Relaxed structures from a DFT study of S substituting for Co at the coincidence interface of B20 CoSi(001) with O-terminated α-quartz SiO2(0001)

They can include metastable forms and reference structures, such as a clean host or a free molecule. Learned potentials proposed many of the starting structures, and made any amorphous part.

A periodic cell (Co80O84SSi116, net moment 20.1 μB), relaxed in r2SCAN with the first 53 atoms held:
281
Lattice="8.7644 0 0 -4.3822 17.5288 0 0.4487 0.4788 22.386" pbc="T T T"
Si 4.961 2.106 0.055
Si 5.24 7.024 0.192
Co 1.742 8.999 0.379
Si 0.798 11.449 0.407
Si 0.875 2.585 0.453
Si -3.545 15.672 0.505
Si 0.904 15.664 0.513
Co 1.72 0.313 0.612
Co 6.08 4.742 0.554
Co 1.71 4.808 0.555
Si 0.775 6.864 0.585
Co 6.117 9.206 0.722
Co 1.696 13.531 0.729
Co 6.09 0.322 0.773
Co -2.66 13.545 0.801
Si -0.496 4.602 1.247
Si 8.269 0.207 1.279
Si -0.508 8.976 1.32
Si 3.877 13.313 1.329
Si 3.868 0.141 1.441
Co 3.057 2.437 1.383
Si 3.843 4.599 1.356
Co -1.408 6.84 1.446
Co 3.075 6.915 1.446
Si 3.875 9.056 1.356
Co -1.292 11.284 1.366
Si -0.504 13.457 1.439
Co 7.423 2.461 1.516
Co 2.893 11.208 1.535
Co -1.381 15.606 1.588
Co 3.031 15.618 1.562
Si 5.923 9.866 20.24
Si 1.779 1.91 20.289
Si 1.935 6.838 20.293
Si 1.665 12.05 20.29
Si -2.712 14.77 20.303
Si 1.408 17.558 20.334
Si 5.902 5.007 20.362
O 5.599 11.293 20.96
O 2.257 5.487 21.055
O 2.32 0.68 21.152
O 5.605 1.396 21.216
O 0.958 2.953 21.24
O -2.026 13.551 21.185
O 5.63 6.295 21.336
O 5.339 15.816 21.296
O 1.158 16.252 21.252
O 1.503 8 21.426
O 6.083 8.739 21.401
O 1.635 10.843 21.438
O 1.351 13.187 21.415
O 6.093 3.86 21.544
Si -2.283 12.115 22.076
Co 0.815 1.561 2.696
Si 1.704 3.801 2.688
Si 6.034 3.772 2.677
Co 0.809 5.93 2.724
Co 5.172 5.917 2.711
Si 1.687 8.177 2.703
Si 6.027 8.153 2.742
Co 0.769 10.28 2.669
Co 5.185 1.571 2.751
Co 5.174 10.339 2.792
Si -2.734 12.518 2.781
Si 1.657 12.56 2.8
Co 5.151 14.704 2.807
Si -2.722 16.942 2.783
Si 1.687 16.928 2.805
Co 0.786 14.709 2.855
Si -1.337 5.962 3.529
Si 3.044 5.973 3.546
Si -1.367 10.357 3.54
Si 3.044 1.594 3.557
Si 7.442 1.587 3.567
Co -0.421 3.714 3.633
Co 3.935 3.715 3.615
Co -0.438 8.112 3.629
Co 3.928 8.107 3.641
Si 3.033 10.35 3.588
Si 3.037 14.732 3.629
Co -0.447 12.477 3.69
Co 3.907 12.486 3.72
Si -1.359 14.736 3.661
Co -0.432 16.874 3.718
Co 3.939 16.871 3.716
Co 6.132 4.626 4.846
Co 1.736 0.289 4.924
Co 6.141 0.285 4.933
Si 5.242 2.412 4.95
Co 1.742 4.64 4.876
Si 0.86 6.774 4.938
Si 5.239 6.767 4.935
Co 1.716 9.049 4.887
Co 6.091 9.02 4.894
Si 0.883 2.414 4.956
Si 0.83 11.163 4.991
Si 5.243 11.173 5
Co -2.673 13.418 4.96
Co 1.739 13.415 4.973
Si -3.522 15.554 5.046
Si 0.844 15.56 5.057
Si -0.503 4.611 5.743
Si 3.873 4.589 5.749
Co 3.027 2.439 5.834
Co 7.368 2.47 5.805
Co -1.386 6.824 5.771
Co 2.992 6.829 5.8
Si -0.546 8.985 5.756
Si 3.856 8.963 5.776
Si 3.862 0.21 5.85
Si 8.247 0.206 5.851
Co -1.395 11.221 5.855
Co 2.941 11.24 5.863
Si -0.542 13.371 5.858
Si 3.879 13.373 5.863
Co -1.385 15.618 5.913
Co 2.959 15.629 5.892
Co 5.243 1.508 7.066
Co 0.757 1.565 7.079
Si 1.695 3.75 7.129
Co 0.826 5.905 7.078
Co 5.19 5.897 7.061
Si 6.044 8.133 7.107
Co 0.816 10.227 7.085
Co 5.142 10.278 7.106
Si 6.094 3.74 7.2
Si 1.686 8.114 7.154
Si -2.722 12.555 7.228
Co 0.824 14.675 7.167
Co 5.191 14.73 7.205
Si -2.695 17.002 7.172
Si 1.647 12.477 7.398
Si 1.69 16.944 7.359
Co -0.426 3.786 7.942
Si 3.037 5.949 7.938
Si 7.454 5.991 7.929
Co -0.461 8.092 7.941
Si 2.998 10.279 7.948
Si 7.413 1.528 7.998
Si 3.212 1.626 8.032
Co 3.949 3.748 7.956
Co 3.892 8.065 8.047
Si -1.268 10.388 8.011
Co 3.893 12.462 8.014
Si 2.974 14.641 7.973
Co -0.522 12.562 8.06
Si -1.278 14.696 8.085
Co -0.487 16.853 8.193
Co 3.943 16.892 8.19
Co 1.738 0.542 9.195
Co 6.161 4.734 9.231
Co 6.117 9.048 9.173
Co 1.698 4.649 9.276
Si 5.299 6.819 9.337
Si 0.807 6.803 9.449
Co 1.729 8.909 9.364
Co -2.739 13.332 9.413
Si -2.985 15.92 9.409
Si 0.688 2.477 9.542
Co 0.65 11.087 9.507
Si 5.202 11.107 9.454
Co 1.652 15.965 9.47
Co 5.423 0.867 9.623
Co 1.856 13.285 9.617
Co 7.129 2.694 9.845
Si 4.037 4.738 9.936
Si -0.533 9.087 10.017
Co 2.927 11.017 10.006
Co 3.735 14.964 10.006
Co -1.338 6.979 10.135
Co 3.043 2.552 10.193
Si -0.513 4.73 10.195
Co 2.963 6.694 10.231
Si 4.008 9.019 10.163
Si 3.147 17.651 10.211
Si -1.024 12.311 10.357
Si -0.89 17.697 10.504
Si 3.96 12.829 10.67
S -3.039 14.77 11.159
Si 5.683 2.146 11.418
Si 1.889 5.121 11.428
Si 1.596 14.597 11.378
Si 1.616 10.006 11.463
O 4.02 8.033 11.582
O 3.788 17.704 11.744
O 0.198 4.949 11.901
O 4.255 2.822 11.993
O 7.104 6.786 12.01
O -1.253 12.121 11.983
O 0.129 14.952 12.011
O -1.15 17.157 12.049
O 0.164 9.966 12.277
O 4.194 12.628 12.298
O 6.473 1.857 12.836
O 2.519 4.558 12.819
O 2.493 9.668 12.82
O 2.46 14.563 12.773
Si -0.701 5.975 12.951
Si -0.506 16.035 13.038
Si 7.835 0.99 13.112
Si 3.622 8.557 13.096
Si -0.56 11.164 13.098
Si 3.626 3.508 13.348
Si 3.609 13.632 13.424
O 0.309 1.925 13.597
O 0.458 6.829 13.685
O 4.879 9.233 13.809
O 0.498 12.066 13.917
O 0.578 16.806 13.945
O 7.346 4.984 14.004
O 3.02 7.368 14.008
O 4.739 14.585 14.027
O -1.508 15.247 14.028
O 4.77 4.285 14.138
O -1.572 10.421 14.083
O 2.88 2.367 14.194
O 3.108 17.492 14.309
O 2.989 12.734 14.6
Si 1.413 2.007 14.794
Si 1.632 7.008 14.777
Si 6.034 9.625 14.854
Si -2.694 14.614 14.919
Si 6.132 4.547 14.97
Si 1.735 17.051 15.041
Si 1.57 12.198 15.122
O 1.496 0.559 15.477
O -2.381 13.117 15.472
O 1.837 5.642 15.592
O 6.572 8.266 15.551
O 6.534 3.183 15.722
O 1.863 10.752 15.745
O 1.216 8.192 15.789
O 2.048 15.672 15.814
O 1.056 3.139 15.89
O 5.837 5.741 16.013
O 5.493 10.641 15.988
O 5.641 0.697 16.053
O 1.007 13.248 16.219
O -2.984 15.535 16.2
Si 5.88 12.081 16.621
Si 1.419 4.511 16.669
Si 6.11 7.187 16.672
Si 1.45 9.515 16.674
Si -3.015 17.059 16.711
Si 5.998 2.094 16.798
Si 1.464 14.646 16.914
O 4.727 7.685 17.339
O 4.535 12.598 17.344
O 0.079 9.911 17.422
O 4.688 2.69 17.52
O 0.088 4.947 17.474
O 4.351 17.259 17.498
O 0.168 15.321 17.581
O -1.71 17.263 17.635
O 2.683 4.371 17.66
O 2.633 9.274 17.735
O -1.677 11.897 17.693
O 7.276 7.052 17.782
O 7.183 1.86 17.863
O 2.628 14.341 17.996
Si 3.825 8.454 18.431
Si -0.627 10.929 18.45
Si 3.783 3.571 18.531
Si -0.53 5.988 18.547
Si 3.787 13.362 18.549
Si -0.673 16.368 18.486
Si 8.164 0.795 18.584
O 0.698 1.549 19.137
O 0.339 17.446 19.134
O 4.744 9.526 19.22
O 0.476 11.837 19.218
O 4.753 4.627 19.315
O 0.671 6.775 19.264
O 4.907 14.192 19.338
O 3.215 7.401 19.472
O -1.417 10.004 19.511
O 3.059 12.273 19.52
O -1.504 15.448 19.509
O 3.051 2.63 19.587
O 7.314 5.185 19.614
O 2.912 17.568 19.722

A periodic cell (Co80O84SSi116, net moment 21.4 μB), relaxed in r2SCAN with the first 53 atoms held:
281
Lattice="8.7644 0 0 -4.3822 17.5288 0 0.4487 0.4788 22.386" pbc="T T T"
Si 4.961 2.106 0.055
Si 5.24 7.024 0.192
Co 1.742 8.999 0.379
Si 0.798 11.449 0.407
Si 0.875 2.585 0.453
Si -3.545 15.672 0.505
Si 0.904 15.664 0.513
Co 1.72 0.313 0.612
Co 6.08 4.742 0.554
Co 1.71 4.808 0.555
Si 0.775 6.864 0.585
Co 6.117 9.206 0.722
Co 1.696 13.531 0.729
Co 6.09 0.322 0.773
Co -2.66 13.545 0.801
Si -0.496 4.602 1.247
Si 8.269 0.207 1.279
Si -0.508 8.976 1.32
Si 3.877 13.313 1.329
Si 3.868 0.141 1.441
Co 3.057 2.437 1.383
Si 3.843 4.599 1.356
Co -1.408 6.84 1.446
Co 3.075 6.915 1.446
Si 3.875 9.056 1.356
Co -1.292 11.284 1.366
Si -0.504 13.457 1.439
Co 7.423 2.461 1.516
Co 2.893 11.208 1.535
Co -1.381 15.606 1.588
Co 3.031 15.618 1.562
Si 5.923 9.866 20.24
Si 1.779 1.91 20.289
Si 1.935 6.838 20.293
Si 1.665 12.05 20.29
Si -2.712 14.77 20.303
Si 1.408 17.558 20.334
Si 5.902 5.007 20.362
O 5.599 11.293 20.96
O 2.257 5.487 21.055
O 2.32 0.68 21.152
O 5.605 1.396 21.216
O 0.958 2.953 21.24
O -2.026 13.551 21.185
O 5.63 6.295 21.336
O 5.339 15.816 21.296
O 1.158 16.252 21.252
O 1.503 8 21.426
O 6.083 8.739 21.401
O 1.635 10.843 21.438
O 1.351 13.187 21.415
O 6.093 3.86 21.544
Si -2.283 12.115 22.076
Co 0.814 1.56 2.704
Si 1.704 3.796 2.693
Si 6.037 3.773 2.684
Co 0.807 5.923 2.727
Co 5.173 5.916 2.708
Si 1.687 8.178 2.699
Si 6.028 8.154 2.741
Co 0.769 10.282 2.663
Co 5.184 1.575 2.756
Co 5.173 10.341 2.783
Si -2.737 12.519 2.773
Si 1.655 12.564 2.791
Co 0.785 14.716 2.848
Co 5.145 14.707 2.801
Si -2.723 16.948 2.792
Si 1.688 16.936 2.807
Si -1.336 5.963 3.53
Si 3.047 5.973 3.546
Si -1.369 10.355 3.53
Si 3.037 1.595 3.568
Si 7.441 1.593 3.581
Co -0.415 3.709 3.649
Co 3.937 3.715 3.62
Co -0.437 8.116 3.622
Co 3.929 8.111 3.636
Si 3.034 10.35 3.581
Si -1.364 14.741 3.649
Si 3.034 14.742 3.628
Co -0.451 12.476 3.671
Co 3.902 12.489 3.707
Co -0.435 16.89 3.714
Co 3.931 16.887 3.716
Co 1.716 0.287 4.947
Co 6.142 0.29 4.942
Co 1.743 4.641 4.877
Co 6.132 4.635 4.854
Si 0.863 6.783 4.928
Si 5.242 6.775 4.93
Co 6.086 9.029 4.89
Co 1.716 9.059 4.878
Co -2.685 13.422 4.938
Si 0.873 2.402 4.997
Si 5.249 2.418 4.962
Si 0.831 11.168 4.975
Si 5.237 11.177 4.983
Co 1.732 13.414 4.956
Si -3.547 15.568 5.04
Si 0.844 15.574 5.041
Si -0.545 8.999 5.746
Co 3.016 2.447 5.837
Co 7.376 2.468 5.833
Si -0.505 4.617 5.75
Si 3.88 4.594 5.756
Co -1.382 6.84 5.766
Co 2.995 6.844 5.784
Si 3.853 8.976 5.769
Co -1.398 11.222 5.831
Si -0.538 13.366 5.811
Si 3.865 13.38 5.839
Si 3.84 0.223 5.854
Si 8.256 0.234 5.89
Co 2.937 11.252 5.861
Co -1.42 15.635 5.859
Co 2.966 15.64 5.879
Co 5.23 1.527 7.073
Si 1.725 3.786 7.137
Co 0.824 5.938 7.059
Co 5.194 5.922 7.058
Si 1.692 8.144 7.144
Si 6.048 8.159 7.098
Co 0.815 10.251 7.072
Co 5.132 10.299 7.096
Co 0.809 14.678 7.12
Co 0.82 1.561 7.193
Si 6.081 3.748 7.21
Si -2.738 12.54 7.187
Co 5.122 14.722 7.21
Si -2.735 16.922 7.293
Si 1.693 16.943 7.333
Si 1.635 12.49 7.401
Si 3.05 5.996 7.911
Si 7.452 6.039 7.921
Co -0.458 8.129 7.935
Si -1.381 14.653 7.862
Co 3.936 3.744 7.96
Co -0.418 3.853 7.961
Co 3.897 8.106 8.039
Si 2.995 10.31 7.961
Si -1.259 10.419 8.022
Co 3.907 12.469 8.004
Co -0.556 12.56 8.02
Si 2.918 14.645 7.965
Si 3.206 1.608 8.058
Si 7.436 1.584 8.055
Co -0.42 16.82 8.098
Co 3.838 16.926 8.186
Co 1.739 4.745 9.248
Co 6.167 4.777 9.219
Co 6.129 9.073 9.166
Co 1.923 0.361 9.325
Si 0.867 2.618 9.342
Si 5.306 6.861 9.328
Co -2.75 13.364 9.34
Si 0.822 6.868 9.434
Co 1.742 8.954 9.363
Co 0.692 11.145 9.493
Si 5.239 11.122 9.455
Co 1.632 15.849 9.517
Co 5.827 0.659 9.564
Co 1.947 13.294 9.65
Co 4.04 14.988 9.833
Si -2.619 15.692 9.769
Co 7.169 2.815 9.914
Si 4.053 4.781 9.908
Co -0.516 14.763 9.901
Si -0.52 9.141 10.02
Co 2.974 11.061 10.028
Co -1.332 7.038 10.131
Si -0.488 4.86 10.181
Co 2.983 6.742 10.234
Si 4.024 9.052 10.166
Si -0.963 12.472 10.376
Si 3.23 17.136 10.436
Si -0.508 17.17 10.394
Si 4.09 12.87 10.643
S 1.422 1.615 11.041
Si 5.682 2.027 11.347
Si 1.894 5.151 11.405
Si 1.622 10.041 11.447
Si 1.558 14.592 11.359
O 4.021 8.057 11.581
O 4.317 2.768 11.895
O 0.202 4.997 11.888
O 7.098 6.821 12
O -1.282 12.101 11.961
O -0.837 17.087 12.038
O 3.721 17.42 11.97
O 0.139 9.954 12.219
O 0.119 14.716 12.184
O 4.398 12.853 12.266
O 2.562 14.7 12.648
O 2.539 4.485 12.729
O 6.478 1.757 12.774
O 2.466 9.679 12.819
Si -0.738 5.979 12.948
Si 3.582 8.554 13.092
Si -0.607 11.131 13.066
Si -0.456 15.937 13.12
Si 7.794 0.908 13.209
Si 3.639 3.404 13.229
Si 3.634 13.736 13.377
O 0.231 1.889 13.682
O 0.386 6.822 13.738
O 7.285 4.947 13.943
O 4.814 9.213 13.856
O 0.434 12.002 13.935
O 2.962 7.342 13.957
O -1.623 10.363 14.024
O -1.609 15.26 14.002
O 2.858 2.283 14.083
O 4.723 4.2 14.102
O 4.657 14.691 14.137
O 0.599 16.623 14.108
O 2.922 12.75 14.424
O 3.073 17.52 14.48
Si 1.426 1.977 14.783
Si 1.597 7.018 14.781
Si 6.08 4.499 14.923
Si 6.009 9.595 14.855
Si -2.738 14.63 14.961
Si 1.563 12.2 15.073
Si 1.725 17.012 15.188
O 1.523 0.536 15.488
O 6.556 8.235 15.54
O -2.433 13.11 15.454
O 1.819 5.67 15.618
O 6.502 3.146 15.694
O 1.927 10.79 15.747
O 1.224 8.24 15.761
O 1.136 3.133 15.874
O 5.8 5.708 15.963
O 5.511 10.623 15.999
O 2.136 15.675 15.977
O 5.556 0.674 16.136
O 1.028 13.262 16.176
O -2.931 15.523 16.277
Si 6.097 7.139 16.647
Si 5.869 12.073 16.621
Si 1.436 4.507 16.67
Si 1.477 9.549 16.66
Si -2.998 17.063 16.74
Si 5.979 2.09 16.81
Si 1.46 14.609 16.973
O 4.729 7.65 17.341
O 4.518 12.583 17.346
O 0.102 9.951 17.403
O 4.694 2.714 17.544
O 0.095 4.896 17.486
O 4.361 17.259 17.513
O 0.14 15.29 17.586
O 2.693 4.396 17.671
O 7.279 6.995 17.741
O 2.651 9.271 17.721
O -1.677 11.916 17.686
O -1.7 17.29 17.667
O 7.189 1.861 17.849
O 2.57 14.258 18.092
Si 3.834 8.442 18.424
Si -0.625 10.945 18.441
Si 3.779 3.587 18.545
Si -0.523 5.958 18.538
Si -0.672 16.364 18.492
Si 8.165 0.803 18.586
Si 3.788 13.319 18.582
O 0.697 1.561 19.136
O 0.354 17.433 19.128
O 4.756 9.514 19.21
O 0.478 11.854 19.213
O 4.744 4.647 19.326
O 0.67 6.761 19.257
O 4.91 14.173 19.343
O 3.212 7.405 19.474
O -1.418 10.016 19.499
O -1.505 15.452 19.518
O 3.05 2.639 19.595
O 7.315 5.175 19.617
O 3.088 12.215 19.557
O 2.914 17.579 19.726

A periodic cell (Co80O84SSi116, net moment 19.7 μB), relaxed in r2SCAN with the first 53 atoms held:
281
Lattice="8.7644 0 0 -4.3822 17.5288 0 0.4487 0.4788 22.386" pbc="T T T"
Si 4.961 2.106 0.055
Si 5.24 7.024 0.192
Co 1.742 8.999 0.379
Si 0.798 11.449 0.407
Si 0.875 2.585 0.453
Si -3.545 15.672 0.505
Si 0.904 15.664 0.513
Co 1.72 0.313 0.612
Co 6.08 4.742 0.554
Co 1.71 4.808 0.555
Si 0.775 6.864 0.585
Co 6.117 9.206 0.722
Co 1.696 13.531 0.729
Co 6.09 0.322 0.773
Co -2.66 13.545 0.801
Si -0.496 4.602 1.247
Si 8.269 0.207 1.279
Si -0.508 8.976 1.32
Si 3.877 13.313 1.329
Si 3.868 0.141 1.441
Co 3.057 2.437 1.383
Si 3.843 4.599 1.356
Co -1.408 6.84 1.446
Co 3.075 6.915 1.446
Si 3.875 9.056 1.356
Co -1.292 11.284 1.366
Si -0.504 13.457 1.439
Co 7.423 2.461 1.516
Co 2.893 11.208 1.535
Co -1.381 15.606 1.588
Co 3.031 15.618 1.562
Si 5.923 9.866 20.24
Si 1.779 1.91 20.289
Si 1.935 6.838 20.293
Si 1.665 12.05 20.29
Si -2.712 14.77 20.303
Si 1.408 17.558 20.334
Si 5.902 5.007 20.362
O 5.599 11.293 20.96
O 2.257 5.487 21.055
O 2.32 0.68 21.152
O 5.605 1.396 21.216
O 0.958 2.953 21.24
O -2.026 13.551 21.185
O 5.63 6.295 21.336
O 5.339 15.816 21.296
O 1.158 16.252 21.252
O 1.503 8 21.426
O 6.083 8.739 21.401
O 1.635 10.843 21.438
O 1.351 13.187 21.415
O 6.093 3.86 21.544
Si -2.283 12.115 22.076
Co 0.809 1.56 2.695
Si 1.695 3.793 2.685
Si 6.023 3.762 2.676
Co 0.798 5.924 2.724
Co 5.167 5.912 2.71
Si 6.019 8.147 2.739
Si 1.682 8.171 2.701
Co 0.764 10.275 2.668
Co 5.173 1.565 2.757
Co 5.165 10.335 2.792
Si -2.748 12.511 2.776
Si 1.646 12.555 2.794
Co 5.136 14.702 2.809
Si -2.738 16.941 2.791
Si 1.671 16.924 2.805
Co 0.775 14.706 2.855
Si -1.349 5.951 3.528
Si 3.038 5.967 3.543
Si -1.379 10.347 3.533
Si 3.018 1.582 3.563
Si 7.427 1.574 3.565
Co -0.43 3.703 3.634
Co 3.923 3.705 3.613
Co -0.451 8.102 3.624
Co 3.925 8.1 3.64
Si 3.021 10.34 3.587
Si 3.018 14.724 3.625
Co -0.458 12.465 3.679
Co 3.889 12.48 3.709
Si -1.378 14.729 3.651
Co -0.453 16.881 3.709
Co 3.904 16.861 3.719
Co 6.116 4.609 4.847
Co 6.109 0.276 4.941
Co 1.725 4.637 4.863
Si 0.85 6.771 4.937
Si 5.23 6.756 4.935
Co 1.703 9.027 4.878
Co 6.08 9.014 4.891
Co 1.692 0.263 4.951
Si 0.858 2.391 4.959
Si 5.214 2.4 4.958
Si 0.812 11.141 4.978
Si 5.22 11.159 4.996
Co -2.703 13.407 4.95
Co 1.713 13.418 4.971
Si -3.562 15.55 5.036
Si 0.806 15.558 5.048
Si -0.52 4.608 5.733
Si 3.859 4.582 5.742
Co 2.987 2.434 5.828
Co 7.346 2.451 5.825
Co -1.402 6.813 5.766
Co 2.991 6.821 5.791
Si -0.56 8.97 5.754
Si 3.842 8.958 5.775
Co 2.92 11.22 5.845
Si -0.565 13.347 5.821
Si 3.806 0.205 5.855
Si 8.207 0.197 5.858
Co -1.417 11.209 5.856
Si 3.843 13.339 5.85
Co -1.422 15.617 5.878
Co 2.901 15.635 5.941
Co 0.721 1.541 7.112
Co 5.158 1.51 7.065
Si 1.678 3.767 7.094
Co 0.814 5.905 7.07
Co 5.185 5.881 7.066
Si 1.678 8.102 7.149
Si 6.04 8.126 7.106
Co 0.798 10.208 7.071
Co 5.131 10.267 7.109
Si 6.05 3.714 7.207
Si -2.763 12.523 7.227
Co 0.742 14.661 7.166
Co 5.096 14.712 7.171
Si -2.774 16.934 7.236
Si 1.602 12.438 7.35
Si 1.557 16.909 7.392
Co 3.91 3.74 7.942
Co -0.448 3.769 7.912
Si 3.038 5.952 7.926
Si 7.446 5.982 7.932
Co -0.471 8.079 7.941
Si 2.873 14.57 7.947
Si -1.456 14.672 7.903
Si 7.346 1.554 8.008
Co 3.893 8.061 8.043
Si 2.978 10.275 7.95
Si -1.274 10.381 8.027
Co 3.859 12.459 8.034
Co -0.556 12.562 8.047
Si 3.123 1.627 8.061
Co -0.576 16.829 8.19
Co 3.825 16.854 8.192
Co 1.711 4.663 9.249
Co 6.172 4.698 9.222
Co 6.118 9.029 9.176
Co 1.666 0.429 9.272
Si 5.306 6.794 9.337
Si 0.824 2.547 9.392
Si 0.809 6.797 9.438
Co 1.728 8.899 9.368
Si 5.223 11.084 9.446
Co -2.751 13.362 9.378
Co 0.639 11.057 9.479
Co 5.789 0.563 9.559
Co 1.755 13.221 9.588
Si -2.927 15.743 9.599
Co -0.275 14.601 9.803
Co 3.864 14.747 9.83
Co 7.335 2.628 9.924
Si 4.05 4.711 9.926
Si -0.534 9.073 10.022
Co 2.941 11.01 10.021
Co -1.33 6.966 10.146
Co 3.023 2.581 10.205
Si -0.501 4.724 10.196
Co 2.98 6.696 10.214
Si 4.008 9.007 10.162
Si -0.944 12.471 10.414
S 2.806 16.533 10.441
Si -0.776 17.717 10.399
Si 8.582 0.755 10.587
Si 4.086 12.76 10.702
Si 1.833 14.593 11.325
Si 5.829 2.073 11.399
Si 1.937 5.109 11.405
Si 1.66 10.004 11.476
O 4.041 8.028 11.584
O 0.316 15.113 11.821
O 0.258 4.944 11.906
O 4.334 2.692 11.952
O 7.158 6.778 12.023
O -1.201 12.159 12.024
O -1.063 17.203 11.975
O 8.865 0.646 12.199
O 0.195 9.982 12.263
O 4.364 12.646 12.325
O 2.616 4.518 12.758
O 2.515 9.647 12.846
O 2.498 14.467 12.805
O 6.558 1.859 12.873
Si -0.391 16.096 12.948
Si -0.628 5.979 12.958
Si 3.676 8.564 13.101
Si -0.494 11.184 13.109
Si 3.716 3.458 13.285
Si 7.975 1.244 13.404
Si 3.725 13.623 13.435
O 0.544 6.842 13.663
O 4.95 9.265 13.765
O 0.615 12.059 13.896
O 4.84 14.653 13.935
O -1.383 15.223 13.89
O 0.693 16.826 13.881
O 4.866 4.256 14.047
O 7.421 5.02 14.041
O 3.102 7.382 14.043
O 0.187 2.335 14.09
O -1.49 10.447 14.118
O 2.915 2.396 14.186
O 3.176 17.607 14.441
O 3.115 12.741 14.632
Si 1.691 7.037 14.78
Si 6.075 9.665 14.843
Si -2.589 14.659 14.828
Si 1.524 2.128 14.98
Si 6.169 4.574 14.954
Si 1.667 12.223 15.117
Si 1.763 17.119 15.058
O -2.341 13.164 15.431
O 1.57 0.605 15.477
O 1.872 5.67 15.607
O 6.578 8.308 15.569
O 6.542 3.23 15.757
O 1.251 8.233 15.768
O 1.932 10.791 15.784
O 2.061 15.745 15.842
O 5.504 10.7 15.946
O 5.565 0.759 16.026
O 5.812 5.782 15.964
O -2.879 15.595 16.1
O 1.4 3.132 16.221
O 1.065 13.297 16.17
Si 5.902 12.134 16.587
Si 6.092 7.211 16.66
Si 1.466 9.544 16.677
Si -2.981 17.087 16.69
Si 5.96 2.134 16.802
Si 1.513 4.628 16.786
Si 1.482 14.682 16.909
O 4.703 7.705 17.323
O 4.559 12.645 17.322
O 0.077 9.941 17.392
O 4.639 2.76 17.489
O 0.105 5.007 17.477
O 4.371 17.273 17.463
O 0.168 15.324 17.576
O -1.662 11.932 17.666
O -1.71 17.272 17.661
O 2.739 4.638 17.826
O 7.24 7.059 17.789
O 2.609 9.277 17.773
O 7.141 1.837 17.86
O 2.638 14.365 17.994
Si 3.817 8.456 18.44
Si -0.631 10.948 18.431
Si 3.77 3.627 18.548
Si 3.791 13.373 18.539
Si -0.671 16.366 18.492
Si 8.158 0.787 18.569
Si -0.543 6.021 18.559
O 0.337 17.449 19.137
O 0.676 1.54 19.152
O 4.739 9.525 19.227
O 0.472 11.839 19.219
O 4.773 4.623 19.334
O 0.656 6.809 19.277
O 4.906 14.195 19.342
O 3.022 2.64 19.547
O 3.221 7.396 19.481
O -1.431 10.017 19.483
O 3.052 12.279 19.501
O -1.498 15.439 19.51
O 7.318 5.193 19.62
O 2.906 17.549 19.703
